Relaxed structures from a DFT study of the 90° Shockley partial in CdTe (F-43m)

They can include metastable forms and reference structures, such as a clean host or a free molecule. Learned potentials proposed many of the starting structures, and made any amorphous part.

A clean dipole's atoms and cell (144 Cd and 144 Te atoms), relaxed in r2SCAN:
288
Lattice="22.4866 -22.8077 -0.0016 25.6048 22.8077 -0.0025 0 0 9.274" pbc="T T T"
Te 27.793 -4.292 -0.003
Te 30.795 -0.488 -0.002
Cd 33.593 0.279 -0.003
Cd 25.684 0.513 -0.003
Te 34.347 3.184 -0.004
Te 26.217 3.319 -0.003
Cd 28.973 4.269 -0.003
Te 21.153 -19.469 2.315
Cd 23.806 -18.529 2.312
Te 15.6 -15.711 2.317
Te 23.685 -15.689 2.315
Cd 18.264 -14.761 2.314
Cd 26.338 -14.731 2.314
Te 18.269 -11.888 2.312
Te 26.307 -11.9 2.315
Te 34.283 -11.793 2.312
Cd 12.899 -10.989 2.313
Cd 20.951 -10.961 2.313
Cd 28.962 -10.901 2.31
Te 12.937 -8.087 2.315
Te 21.005 -8.1 2.307
Te 28.987 -8.086 2.314
Te 36.94 -8.07 2.316
Cd 7.523 -7.214 2.31
Cd 15.624 -7.153 2.329
Cd 23.698 -7.151 2.316
Cd 31.659 -7.084 2.315
Cd 39.584 -7.058 2.314
Te 7.444 -4.34 2.305
Te 23.826 -4.305 2.311
Te 31.727 -4.288 2.316
Te 39.507 -4.271 2.313
Cd 10.114 -3.439 2.289
Cd 18.481 -3.401 2.349
Cd 26.531 -3.307 2.313
Cd 42.129 -3.293 2.312
Cd 34.398 -3.233 2.314
Te 1.798 -0.495 2.309
Te 18.959 -0.534 2.283
Te 26.887 -0.485 2.324
Te 34.847 -0.518 2.314
Te 41.999 -0.47 2.313
Cd 39.227 0.289 2.314
Cd 7.025 0.455 2.348
Cd 21.726 0.499 2.287
Cd 29.617 0.52 2.32
Cd 47.189 0.511 2.309
Cd 14.405 0.859 2.32
Te 38.617 3.202 2.314
Te 6.641 3.277 2.32
Te 22.233 3.306 2.319
Te 30.261 3.316 2.316
Te 14.455 3.589 2.34
Cd 33.086 4.175 2.315
Cd 41.249 4.217 2.313
Cd 24.959 4.304 2.315
Cd 17.156 4.509 2.252
Te 25.062 7.141 2.314
Te 33.099 7.061 2.315
Te 9.171 7.185 2.327
Te 17.14 7.283 2.307
Cd 35.827 7.92 2.312
Cd 27.765 8.082 2.313
Cd 11.792 8.229 2.313
Cd 19.835 8.206 2.309
Te 35.843 10.826 2.313
Te 27.787 10.93 2.313
Te 19.804 11.007 2.313
Cd 30.48 11.836 2.312
Cd 22.481 11.948 2.313
Cd 14.475 11.955 2.32
Te 30.447 14.697 2.312
Te 22.422 14.765 2.314
Cd 25.083 15.708 2.314
Te 24.98 18.54 2.315
Cd 27.635 19.468 2.317
Te 15.719 -4.237 2.364
Te 9.771 -0.552 2.364
Cd 9.206 4.387 2.353
Te 25.157 -19.504 4.633
Cd 19.761 -18.528 4.633
Te 19.653 -15.672 4.634
Te 27.682 -15.7 4.633
Cd 22.32 -14.743 4.634
Cd 30.299 -14.658 4.633
Te 14.234 -11.942 4.634
Te 22.298 -11.893 4.634
Te 30.288 -11.855 4.633
Cd 16.904 -10.986 4.634
Cd 24.973 -10.945 4.634
Cd 32.944 -10.861 4.633
Te 8.875 -8.153 4.635
Te 16.975 -8.095 4.634
Te 25.009 -8.107 4.634
Te 32.949 -8.07 4.633
Cd 11.542 -7.219 4.634
Cd 19.679 -7.192 4.634
Cd 27.687 -7.119 4.633
Cd 35.624 -7.099 4.633
Te 11.492 -4.32 4.635
Te 19.837 -4.319 4.634
Te 27.786 -4.294 4.634
Te 35.615 -4.335 4.633
Cd 14.187 -3.491 4.634
Cd 6.066 -3.407 4.635
Cd 22.559 -3.337 4.634
Cd 30.479 -3.294 4.634
Cd 38.227 -3.186 4.631
Te 5.752 -0.555 4.635
Te 13.757 -0.534 4.635
Te 22.912 -0.501 4.634
Te 30.804 -0.491 4.635
Te 45.927 -0.453 4.631
Te 37.928 -0.449 4.631
Cd 33.602 0.279 4.634
Cd 3.05 0.477 4.635
Cd 25.643 0.51 4.634
Cd 43.213 0.521 4.63
Cd 11.04 0.565 4.635
Cd 18.457 0.803 4.634
Te 34.348 3.185 4.633
Te 10.571 3.345 4.635
Te 26.209 3.313 4.634
Te 42.707 3.344 4.631
Te 18.336 3.543 4.634
Cd 37.141 3.962 4.632
Cd 5.302 4.281 4.635
Cd 28.966 4.263 4.634
Cd 21.083 4.419 4.634
Cd 13.083 4.559 4.635
Te 37.14 6.931 4.632
Te 29.059 7.119 4.633
Te 21.109 7.221 4.634
Te 13.147 7.321 4.635
Cd 31.782 8.007 4.633
Cd 39.784 7.959 4.632
Cd 15.833 8.222 4.634
Cd 23.807 8.153 4.634
Te 31.803 10.879 4.633
Te 15.815 11.01 4.634
Te 23.794 10.976 4.633
Cd 34.501 11.768 4.632
Cd 26.477 11.904 4.633
Cd 18.484 11.973 4.634
Te 26.424 14.742 4.633
Te 18.43 14.771 4.634
Cd 29.099 15.648 4.633
Cd 21.084 15.733 4.633
Te 20.996 18.546 4.633
Te 29.001 18.497 4.632
Cd 23.627 19.518 4.632
Te 36.94 -8.07 6.95
Cd 15.624 -7.152 6.939
Cd 39.584 -7.057 6.949
Te 39.507 -4.27 6.95
Te 15.719 -4.236 6.905
Cd 18.482 -3.401 6.919
Cd 42.129 -3.293 6.95
Te 9.772 -0.552 6.906
Te 26.887 -0.485 6.945
Te 42 -0.47 6.947
Cd 39.228 0.289 6.949
Cd 7.026 0.455 6.922
Cd 29.617 0.52 6.95
Cd 14.405 0.859 6.949
Te 6.642 3.276 6.95
Te 22.233 3.306 6.949
Te 14.455 3.588 6.929
Cd 41.249 4.217 6.949
Cd 9.206 4.387 6.917
Te 9.171 7.185 6.943
Cd 14.476 11.955 6.948
Cd 27.635 19.468 6.948
Te 21.153 -19.469 6.952
Cd 23.806 -18.529 6.954
Te 15.6 -15.711 6.952
Te 23.685 -15.689 6.952
Cd 18.264 -14.761 6.954
Cd 26.338 -14.731 6.953
Te 18.269 -11.888 6.956
Te 26.307 -11.9 6.952
Te 34.284 -11.793 6.954
Cd 12.899 -10.989 6.956
Cd 20.951 -10.961 6.955
Cd 28.962 -10.901 6.956
Te 12.937 -8.087 6.954
Te 21.005 -8.1 6.961
Te 28.987 -8.086 6.953
Cd 7.523 -7.214 6.959
Cd 23.698 -7.151 6.952
Cd 31.659 -7.083 6.951
Te 7.445 -4.34 6.964
Te 23.826 -4.305 6.957
Te 31.727 -4.288 6.951
Cd 10.114 -3.439 6.98
Cd 26.531 -3.307 6.955
Cd 34.398 -3.233 6.952
Te 1.798 -0.495 6.961
Te 18.959 -0.534 6.985
Te 34.847 -0.518 6.955
Cd 21.726 0.499 6.982
Cd 47.188 0.51 6.953
Te 38.617 3.202 6.95
Te 30.261 3.316 6.952
Cd 33.086 4.175 6.952
Cd 24.959 4.304 6.953
Cd 17.156 4.509 7.017
Te 25.062 7.141 6.954
Te 33.099 7.061 6.951
Te 17.14 7.283 6.962
Cd 35.827 7.92 6.951
Cd 27.765 8.082 6.954
Cd 11.792 8.229 6.956
Cd 19.835 8.206 6.959
Te 35.843 10.826 6.951
Te 27.787 10.93 6.953
Te 19.804 11.007 6.954
Cd 30.48 11.836 6.953
Cd 22.481 11.948 6.954
Te 30.447 14.697 6.953
Te 22.422 14.765 6.952
Cd 25.082 15.708 6.951
Te 24.98 18.54 6.95
Te 25.164 -19.508 9.27
Cd 19.759 -18.531 9.27
Te 19.654 -15.675 9.271
Te 27.686 -15.702 9.27
Cd 22.321 -14.746 9.271
Cd 30.312 -14.683 9.27
Te 14.238 -11.944 9.271
Te 22.301 -11.897 9.271
Te 30.292 -11.873 9.27
Cd 16.902 -10.963 9.271
Cd 24.973 -10.944 9.271
Cd 32.939 -10.857 9.27
Te 8.917 -8.117 9.272
Te 16.958 -8.068 9.271
Te 25.01 -8.105 9.271
Te 32.949 -8.067 9.27
Cd 19.663 -7.161 9.271
Cd 11.584 -7.143 9.272
Cd 27.687 -7.116 9.27
Cd 35.626 -7.103 9.27
Te 19.781 -4.284 9.271
Te 35.615 -4.338 9.27
Te 11.626 -4.221 9.272
Cd 14.376 -3.477 9.271
Cd 6.045 -3.381 9.272
Cd 22.521 -3.358 9.271
Cd 30.485 -3.292 9.271
Cd 38.226 -3.187 9.269
Te 5.803 -0.526 9.272
Te 14.985 -0.539 9.272
Te 22.962 -0.527 9.271
Te 45.919 -0.454 9.268
Te 37.931 -0.449 9.268
Cd 3.089 0.475 9.272
Cd 43.205 0.52 9.268
Cd 17.729 0.57 9.271
Cd 10.342 0.737 9.272
Te 18.322 3.331 9.271
Te 42.705 3.344 9.268
Te 10.551 3.48 9.272
Cd 37.141 3.961 9.269
Cd 5.309 4.28 9.272
Cd 21.045 4.35 9.271
Cd 13.174 4.516 9.272
Te 37.141 6.93 9.269
Te 29.07 7.125 9.27
Te 21.086 7.165 9.271
Te 13.142 7.291 9.272
Cd 31.792 8.019 9.27
Cd 39.787 7.957 9.269
Cd 23.779 8.128 9.271
Cd 15.814 8.243 9.271
Te 31.82 10.894 9.27
Te 15.808 11.025 9.271
Te 23.785 10.956 9.27
Cd 34.518 11.796 9.269
Cd 26.466 11.896 9.27
Cd 18.483 11.978 9.271
Te 26.419 14.736 9.27
Te 18.429 14.776 9.27
Cd 29.093 15.649 9.27
Cd 21.083 15.735 9.27
Te 20.997 18.548 9.27
Te 28.992 18.5 9.269
Cd 23.63 19.517 9.27

A clean dipole's atoms and cell (144 Cd and 144 Te atoms), relaxed in r2SCAN:
288
Lattice="22.7974 -22.8085 -0.0024 25.2912 22.8085 -0.0028 0 0 9.274" pbc="T T T"
Te 23.676 -19.507 0.014
Cd 26.298 -18.517 0.015
Te 18.114 -15.754 0.016
Te 26.177 -15.686 0.015
Cd 20.773 -14.801 0.015
Cd 28.783 -14.623 0.014
Te 12.728 -11.974 0.016
Te 20.773 -11.938 0.015
Te 28.78 -11.813 0.014
Cd 15.403 -11.028 0.016
Cd 23.439 -10.972 0.015
Cd 31.434 -10.813 0.014
Te 15.45 -8.13 0.015
Te 23.493 -8.124 0.015
Te 31.46 -8.009 0.014
Cd 10.02 -7.211 0.016
Cd 18.153 -7.234 0.016
Cd 26.163 -7.119 0.015
Cd 34.146 -7.043 0.014
Te 18.287 -4.356 0.015
Te 9.937 -4.31 0.016
Te 26.281 -4.284 0.015
Te 41.977 -4.337 0.011
Te 34.196 -4.25 0.015
Cd 12.633 -3.495 0.018
Cd 4.504 -3.376 0.016
Cd 21.004 -3.383 0.015
Cd 28.967 -3.269 0.015
Cd 36.875 -3.209 0.015
Te 4.138 -0.533 0.016
Te 12.126 -0.535 0.017
Te 21.289 -0.541 0.014
Te 37.246 -0.481 0.015
Te 44.39 -0.52 0.011
Te 29.246 -0.446 0.016
Cd 41.608 0.258 0.011
Cd 1.419 0.492 0.016
Cd 24.003 0.474 0.014
Cd 31.965 0.535 0.017
Cd 9.395 0.595 0.017
Cd 16.747 0.746 0.016
Te 40.851 3.157 0.012
Te 24.408 3.292 0.015
Te 8.778 3.356 0.016
Te 32.488 3.35 0.015
Te 16.517 3.483 0.017
Cd 35.303 4.19 0.014
Cd 43.478 4.176 0.012
Cd 27.122 4.287 0.015
Cd 19.261 4.358 0.016
Cd 11.279 4.58 0.014
Te 27.233 7.129 0.015
Te 35.291 7.081 0.014
Te 19.293 7.156 0.016
Te 11.326 7.342 0.017
Cd 38.022 7.92 0.013
Cd 21.982 8.107 0.015
Cd 29.932 8.073 0.015
Cd 14.018 8.222 0.017
Te 21.973 10.921 0.015
Te 29.963 10.929 0.014
Te 13.982 11.009 0.016
Cd 32.653 11.84 0.014
Cd 16.676 11.913 0.016
Cd 24.641 11.886 0.015
Te 16.623 14.699 0.016
Te 24.591 14.712 0.014
Te 32.628 14.713 0.014
Cd 19.275 15.683 0.015
Cd 27.245 15.666 0.014
Te 27.142 18.506 0.014
Cd 21.79 19.467 0.014
Te 19.646 -19.517 2.334
Cd 22.29 -18.559 2.337
Te 22.165 -15.712 2.334
Te 30.149 -15.586 2.319
Cd 16.697 -14.88 2.335
Cd 24.812 -14.742 2.335
Te 16.736 -11.977 2.338
Te 24.792 -11.903 2.334
Te 32.764 -11.76 2.334
Cd 11.405 -11.001 2.337
Cd 19.409 -11.027 2.336
Cd 27.438 -10.887 2.339
Cd 35.448 -10.838 2.329
Te 19.476 -8.153 2.341
Te 11.41 -8.092 2.336
Te 27.482 -8.062 2.335
Te 35.429 -8.049 2.331
Cd 14.101 -7.177 2.321
Cd 22.163 -7.192 2.333
Cd 30.15 -7.055 2.332
Cd 38.114 -7.114 2.331
Te 5.889 -4.301 2.346
Te 14.164 -4.256 2.288
Te 22.29 -4.338 2.338
Te 38.075 -4.348 2.332
Te 30.242 -4.239 2.333
Cd 16.925 -3.44 2.303
Cd 24.985 -3.335 2.336
Cd 32.938 -3.263 2.334
Cd 40.703 -3.248 2.33
Te 8.155 -0.53 2.292
Te 25.279 -0.501 2.327
Te 33.177 -0.454 2.335
Te 40.337 -0.517 2.327
Cd 35.968 0.288 2.334
Cd 5.394 0.484 2.3
Cd 27.979 0.519 2.331
Cd 45.568 0.487 2.334
Cd 12.683 0.867 2.346
Te 36.584 3.211 2.333
Te 4.856 3.29 2.329
Te 20.44 3.263 2.328
Te 28.42 3.339 2.333
Te 12.634 3.596 2.318
Cd 39.383 3.95 2.33
Cd 23.143 4.274 2.333
Cd 31.169 4.276 2.334
Cd 7.404 4.424 2.286
Te 39.339 6.922 2.33
Te 23.246 7.103 2.335
Te 31.254 7.138 2.333
Te 15.318 7.258 2.342
Cd 33.974 8.029 2.334
Cd 18.022 8.148 2.341
Cd 25.93 8.084 2.335
Cd 9.97 8.259 2.337
Te 17.989 10.942 2.336
Te 25.958 10.921 2.335
Te 33.998 10.913 2.333
Cd 20.662 11.897 2.335
Cd 28.633 11.874 2.335
Te 20.602 14.7 2.334
Te 28.601 14.723 2.335
Cd 31.27 15.641 2.338
Cd 23.248 15.677 2.333
Te 23.148 18.494 2.332
Cd 25.771 19.477 2.33
Te 25.499 22.313 2.341
Cd 8.559 -3.417 2.362
Te 17.318 -0.565 2.371
Cd 20.075 0.444 2.36
Cd 15.34 4.482 2.395
Te 41.977 -4.335 4.649
Te 44.379 -0.522 4.649
Cd 41.597 0.256 4.648
Te 40.848 3.156 4.65
Cd 43.476 4.173 4.649
Cd 38.025 7.917 4.65
Te 23.689 -19.51 4.651
Cd 26.312 -18.518 4.651
Te 18.114 -15.757 4.653
Te 26.183 -15.688 4.652
Cd 20.771 -14.803 4.652
Cd 28.801 -14.655 4.652
Te 12.732 -11.976 4.653
Te 20.774 -11.941 4.652
Te 28.785 -11.837 4.651
Cd 15.401 -11.007 4.653
Cd 23.439 -10.97 4.652
Cd 31.43 -10.81 4.651
Te 15.433 -8.105 4.653
Te 23.494 -8.122 4.652
Te 31.459 -8.008 4.651
Cd 18.138 -7.206 4.652
Cd 10.061 -7.132 4.653
Cd 26.163 -7.115 4.652
Cd 34.147 -7.046 4.651
Te 18.235 -4.325 4.652
Te 26.286 -4.281 4.652
Te 34.197 -4.252 4.651
Te 10.071 -4.209 4.653
Cd 12.819 -3.482 4.653
Cd 20.969 -3.402 4.653
Cd 4.484 -3.348 4.654
Cd 28.972 -3.267 4.652
Cd 36.877 -3.21 4.651
Te 21.333 -0.562 4.654
Te 4.196 -0.499 4.654
Te 13.323 -0.533 4.654
Te 37.248 -0.481 4.653
Te 29.24 -0.443 4.652
Cd 1.465 0.491 4.654
Cd 16.061 0.533 4.653
Cd 24.038 0.477 4.653
Cd 31.96 0.535 4.651
Cd 8.663 0.788 4.652
Te 16.521 3.313 4.653
Te 24.412 3.297 4.652
Te 32.488 3.349 4.652
Te 8.737 3.534 4.654
Cd 35.304 4.188 4.652
Cd 19.24 4.298 4.652
Cd 27.126 4.293 4.652
Cd 11.356 4.55 4.653
Te 19.275 7.108 4.653
Te 27.242 7.135 4.652
Te 35.293 7.079 4.651
Te 11.321 7.324 4.654
Cd 21.959 8.087 4.652
Cd 29.941 8.086 4.652
Cd 14.003 8.239 4.653
Te 21.966 10.905 4.652
Te 29.981 10.944 4.651
Te 13.978 11.023 4.653
Cd 16.675 11.917 4.653
Cd 24.632 11.881 4.652
Cd 32.671 11.87 4.651
Te 16.622 14.703 4.653
Te 24.588 14.709 4.651
Te 32.67 14.75 4.651
Cd 19.274 15.686 4.652
Cd 27.24 15.669 4.651
Te 27.134 18.511 4.651
Cd 21.792 19.466 4.651
Cd 8.56 -3.415 6.944
Te 17.316 -0.566 6.935
Cd 20.07 0.445 6.945
Cd 15.342 4.482 6.912
Te 19.647 -19.516 6.97
Cd 22.291 -18.559 6.966
Te 22.166 -15.711 6.97
Te 30.149 -15.586 6.984
Cd 16.697 -14.88 6.97
Cd 24.812 -14.742 6.969
Te 16.735 -11.978 6.967
Te 24.792 -11.902 6.97
Te 32.763 -11.759 6.968
Cd 11.406 -11.001 6.968
Cd 19.409 -11.027 6.969
Cd 27.438 -10.887 6.964
Cd 35.448 -10.838 6.973
Te 19.476 -8.153 6.964
Te 11.41 -8.093 6.97
Te 27.481 -8.062 6.969
Te 35.429 -8.049 6.971
Cd 14.101 -7.176 6.984
Cd 22.163 -7.194 6.971
Cd 30.149 -7.055 6.97
Cd 38.114 -7.113 6.97
Te 5.89 -4.301 6.961
Te 14.163 -4.255 7.019
Te 22.29 -4.34 6.967
Te 38.074 -4.347 6.97
Te 30.242 -4.239 6.971
Cd 16.924 -3.442 7.002
Cd 24.985 -3.335 6.969
Cd 32.938 -3.264 6.969
Cd 40.702 -3.246 6.968
Te 8.157 -0.529 7.014
Te 25.282 -0.502 6.978
Te 33.173 -0.454 6.97
Te 40.336 -0.516 6.969
Cd 35.963 0.286 6.97
Cd 5.396 0.484 7.006
Cd 27.983 0.519 6.974
Cd 45.568 0.488 6.963
Cd 12.685 0.866 6.964
Te 36.584 3.21 6.97
Te 4.855 3.29 6.978
Te 20.439 3.264 6.977
Te 28.42 3.339 6.971
Te 12.637 3.595 6.986
Cd 39.383 3.95 6.969
Cd 23.144 4.274 6.971
Cd 31.168 4.276 6.97
Cd 7.402 4.424 7.021
Te 39.339 6.921 6.969
Te 23.246 7.103 6.969
Te 31.254 7.138 6.97
Te 15.318 7.258 6.964
Cd 33.974 8.03 6.968
Cd 18.022 8.148 6.965
Cd 25.93 8.084 6.968
Cd 9.97 8.26 6.971
Te 17.989 10.941 6.969
Te 25.958 10.921 6.969
Te 33.998 10.913 6.969
Cd 20.662 11.897 6.969
Cd 28.633 11.874 6.967
Te 20.602 14.701 6.97
Te 28.601 14.724 6.967
Cd 31.27 15.642 6.964
Cd 23.247 15.676 6.97
Te 23.148 18.494 6.97
Cd 25.771 19.477 6.972
Te 25.499 22.312 6.96

A clean dipole's atoms and cell (144 Cd and 144 Te atoms), relaxed in r2SCAN:
288
Lattice="22.7966 -22.8069 0.0228 25.2903 22.8069 0.0146 0 0 9.274" pbc="T T T"
Te 23.674 -19.507 0.033
Cd 26.295 -18.516 0.036
Te 18.113 -15.755 0.029
Te 26.175 -15.685 0.035
Cd 20.771 -14.802 0.032
Cd 28.781 -14.622 0.038
Te 12.728 -11.976 0.024
Te 20.772 -11.939 0.03
Te 28.779 -11.813 0.037
Cd 15.403 -11.03 0.027
Cd 23.439 -10.972 0.033
Cd 31.433 -10.81 0.039
Te 15.45 -8.132 0.025
Te 23.493 -8.124 0.032
Te 31.46 -8.007 0.038
Cd 10.02 -7.211 0.022
Cd 18.154 -7.235 0.028
Cd 26.164 -7.119 0.035
Cd 34.146 -7.042 0.041
Te 18.288 -4.357 0.027
Te 9.937 -4.31 0.02
Te 26.283 -4.284 0.034
Te 41.975 -4.337 0.045
Te 34.198 -4.248 0.04
Cd 12.634 -3.495 0.024
Cd 4.503 -3.378 0.017
Cd 21.006 -3.383 0.03
Cd 28.969 -3.269 0.037
Cd 36.878 -3.208 0.043
Te 4.135 -0.535 0.015
Te 12.126 -0.536 0.022
Te 21.291 -0.541 0.029
Te 37.249 -0.481 0.042
Te 44.386 -0.522 0.046
Te 29.248 -0.446 0.036
Cd 41.604 0.255 0.043
Cd 1.416 0.491 0.012
Cd 24.005 0.473 0.032
Cd 31.967 0.534 0.04
Cd 9.395 0.592 0.019
Cd 16.751 0.747 0.027
Te 40.85 3.153 0.042
Te 24.41 3.291 0.03
Te 32.489 3.349 0.037
Te 8.778 3.354 0.017
Te 16.516 3.483 0.024
Cd 35.304 4.187 0.04
Cd 43.476 4.174 0.044
Cd 27.124 4.286 0.033
Cd 19.261 4.357 0.027
Cd 11.277 4.58 0.02
Te 27.233 7.128 0.032
Te 35.291 7.077 0.038
Te 19.293 7.156 0.025
Te 11.326 7.342 0.019
Cd 38.022 7.917 0.04
Cd 21.983 8.106 0.028
Cd 29.932 8.072 0.035
Cd 14.017 8.221 0.022
Te 21.973 10.919 0.026
Te 29.963 10.927 0.033
Te 13.982 11.008 0.02
Cd 32.653 11.838 0.036
Cd 16.675 11.912 0.023
Cd 24.641 11.885 0.029
Te 16.622 14.698 0.022
Te 24.59 14.71 0.027
Te 32.628 14.71 0.034
Cd 19.274 15.682 0.024
Cd 27.243 15.663 0.03
Te 27.14 18.503 0.028
Cd 21.789 19.464 0.025
Te 19.644 -19.517 2.35
Te 30.148 -15.586 2.342
Cd 16.696 -14.882 2.348
Te 16.736 -11.979 2.349
Cd 11.406 -11.003 2.345
Te 11.411 -8.094 2.342
Cd 14.101 -7.178 2.33
Cd 22.163 -7.193 2.35
Te 5.889 -4.303 2.347
Te 14.165 -4.257 2.295
Cd 16.927 -3.441 2.314
Te 8.153 -0.531 2.294
Te 25.282 -0.502 2.344
Cd 5.392 0.483 2.299
Te 4.854 3.289 2.326
Te 20.441 3.263 2.34
Te 12.635 3.596 2.323
Cd 23.145 4.273 2.348
Cd 7.402 4.423 2.284
Te 23.247 7.102 2.349
Te 15.318 7.258 2.348
Cd 9.969 8.259 2.338
Te 17.988 10.941 2.344
Te 25.958 10.92 2.35
Cd 20.662 11.896 2.346
Te 20.601 14.699 2.343
Cd 23.246 15.675 2.346
Te 23.146 18.491 2.343
Cd 25.769 19.474 2.344
Cd 22.288 -18.56 2.356
Te 22.164 -15.712 2.351
Cd 24.81 -14.742 2.355
Te 24.791 -11.903 2.353
Te 32.762 -11.758 2.36
Cd 19.409 -11.028 2.35
Cd 27.438 -10.887 2.361
Cd 35.446 -10.837 2.358
Te 19.476 -8.154 2.355
Te 27.482 -8.062 2.355
Te 35.428 -8.048 2.359
Cd 30.149 -7.054 2.356
Cd 38.113 -7.113 2.362
Te 22.292 -4.34 2.353
Te 38.074 -4.347 2.361
Te 30.244 -4.239 2.355
Cd 8.559 -3.417 2.366
Cd 24.987 -3.335 2.354
Cd 32.94 -3.264 2.359
Cd 40.702 -3.248 2.363
Te 17.32 -0.566 2.381
Te 33.177 -0.455 2.36
Te 40.334 -0.518 2.358
Cd 35.968 0.283 2.362
Cd 20.075 0.444 2.374
Cd 27.983 0.518 2.351
Cd 45.564 0.485 2.369
Cd 12.685 0.866 2.351
Te 36.584 3.207 2.358
Te 28.421 3.338 2.352
Cd 39.382 3.947 2.359
Cd 31.17 4.274 2.356
Cd 15.341 4.482 2.403
Te 39.338 6.918 2.358
Te 31.254 7.136 2.353
Cd 33.974 8.027 2.357
Cd 18.022 8.147 2.35
Cd 25.93 8.083 2.352
Te 33.998 10.909 2.355
Cd 28.633 11.871 2.353
Te 28.599 14.721 2.352
Cd 31.269 15.638 2.358
Te 25.496 22.309 2.354
Cd 1.462 0.489 4.649
Te 23.687 -19.511 4.67
Cd 26.31 -18.518 4.673
Te 18.113 -15.758 4.666
Te 26.181 -15.689 4.672
Cd 20.771 -14.804 4.669
Cd 28.799 -14.655 4.675
Te 12.733 -11.978 4.661
Te 20.774 -11.942 4.667
Te 28.785 -11.837 4.674
Cd 15.401 -11.008 4.664
Cd 23.438 -10.97 4.67
Cd 31.428 -10.809 4.677
Te 15.434 -8.106 4.662
Te 23.495 -8.123 4.669
Te 31.459 -8.007 4.675
Cd 18.138 -7.207 4.666
Cd 10.061 -7.135 4.659
Cd 26.163 -7.115 4.672
Cd 34.147 -7.046 4.678
Te 18.237 -4.326 4.665
Te 26.288 -4.281 4.671
Te 34.198 -4.251 4.677
Te 41.976 -4.336 4.682
Te 10.071 -4.211 4.657
Cd 12.819 -3.485 4.661
Cd 20.971 -3.403 4.667
Cd 4.483 -3.348 4.654
Cd 28.974 -3.266 4.674
Cd 36.877 -3.21 4.68
Te 21.336 -0.563 4.667
Te 4.194 -0.5 4.653
Te 13.324 -0.534 4.66
Te 37.25 -0.482 4.681
Te 44.374 -0.524 4.683
Te 29.242 -0.443 4.673
Cd 41.594 0.257 4.679
Cd 16.062 0.532 4.663
Cd 24.041 0.477 4.669
Cd 31.962 0.534 4.676
Cd 8.66 0.787 4.655
Te 40.847 3.154 4.679
Te 16.522 3.312 4.661
Te 24.413 3.297 4.668
Te 32.489 3.348 4.674
Te 8.734 3.533 4.654
Cd 35.305 4.186 4.677
Cd 43.474 4.171 4.681
Cd 19.242 4.297 4.664
Cd 27.127 4.291 4.671
Cd 11.354 4.55 4.657
Te 19.275 7.108 4.662
Te 27.243 7.133 4.669
Te 35.293 7.076 4.675
Te 11.32 7.323 4.656
Cd 38.024 7.914 4.677
Cd 21.96 8.087 4.665
Cd 29.941 8.084 4.672
Cd 14.002 8.239 4.659
Te 21.965 10.904 4.663
Te 29.981 10.942 4.67
Te 13.977 11.022 4.657
Cd 16.674 11.916 4.66
Cd 24.631 11.879 4.666
Cd 32.671 11.867 4.673
Te 16.622 14.702 4.659
Te 24.587 14.707 4.664
Te 32.67 14.747 4.671
Cd 19.274 15.683 4.661
Cd 27.239 15.667 4.667
Te 27.132 18.508 4.665
Cd 21.791 19.463 4.662
Cd 8.559 -3.417 6.948
Te 17.319 -0.566 6.946
Cd 15.341 4.482 6.919
Te 19.645 -19.517 6.985
Cd 22.289 -18.56 6.984
Te 22.164 -15.712 6.987
Te 30.148 -15.586 7.008
Cd 16.696 -14.882 6.983
Cd 24.81 -14.742 6.989
Te 16.736 -11.98 6.979
Te 24.791 -11.903 6.988
Te 32.762 -11.758 6.994
Cd 11.406 -11.002 6.977
Cd 19.409 -11.028 6.984
Cd 27.438 -10.887 6.986
Cd 35.446 -10.837 7.002
Te 19.476 -8.154 6.977
Te 11.411 -8.094 6.977
Te 27.482 -8.062 6.989
Te 35.428 -8.048 6.998
Cd 14.101 -7.178 6.994
Cd 22.163 -7.193 6.988
Cd 30.149 -7.054 6.994
Cd 38.113 -7.114 7.001
Te 5.889 -4.302 6.961
Te 14.165 -4.257 7.027
Te 22.292 -4.34 6.982
Te 38.075 -4.348 6.999
Te 30.244 -4.238 6.993
Cd 16.927 -3.441 7.014
Cd 24.988 -3.335 6.987
Cd 32.939 -3.264 6.995
Cd 40.702 -3.248 7
Te 8.155 -0.531 7.016
Te 25.283 -0.503 6.995
Te 33.175 -0.455 6.994
Te 40.335 -0.518 7
Cd 35.964 0.284 6.998
Cd 20.074 0.444 6.958
Cd 5.393 0.483 7.006
Cd 27.984 0.518 6.994
Cd 45.564 0.485 6.997
Cd 12.685 0.866 6.968
Te 36.584 3.207 6.996
Te 4.854 3.289 6.976
Te 20.44 3.263 6.989
Te 28.421 3.338 6.989
Te 12.635 3.596 6.991
Cd 39.382 3.945 6.998
Cd 23.145 4.273 6.987
Cd 31.17 4.274 6.992
Cd 7.402 4.423 7.022
Te 39.338 6.917 6.997
Te 23.247 7.102 6.982
Te 31.254 7.136 6.991
Te 15.318 7.258 6.97
Cd 33.974 8.026 6.992
Cd 18.022 8.147 6.974
Cd 25.93 8.083 6.985
Cd 9.969 8.259 6.973
Te 17.988 10.941 6.977
Te 25.958 10.92 6.984
Te 33.998 10.909 6.991
Cd 20.662 11.896 6.98
Cd 28.633 11.871 6.986
Te 20.601 14.699 6.979
Te 28.6 14.721 6.984
Cd 31.269 15.639 6.984
Cd 23.246 15.675 6.983
Te 23.146 18.491 6.981
Cd 25.769 19.474 6.987
Te 25.496 22.309 6.973
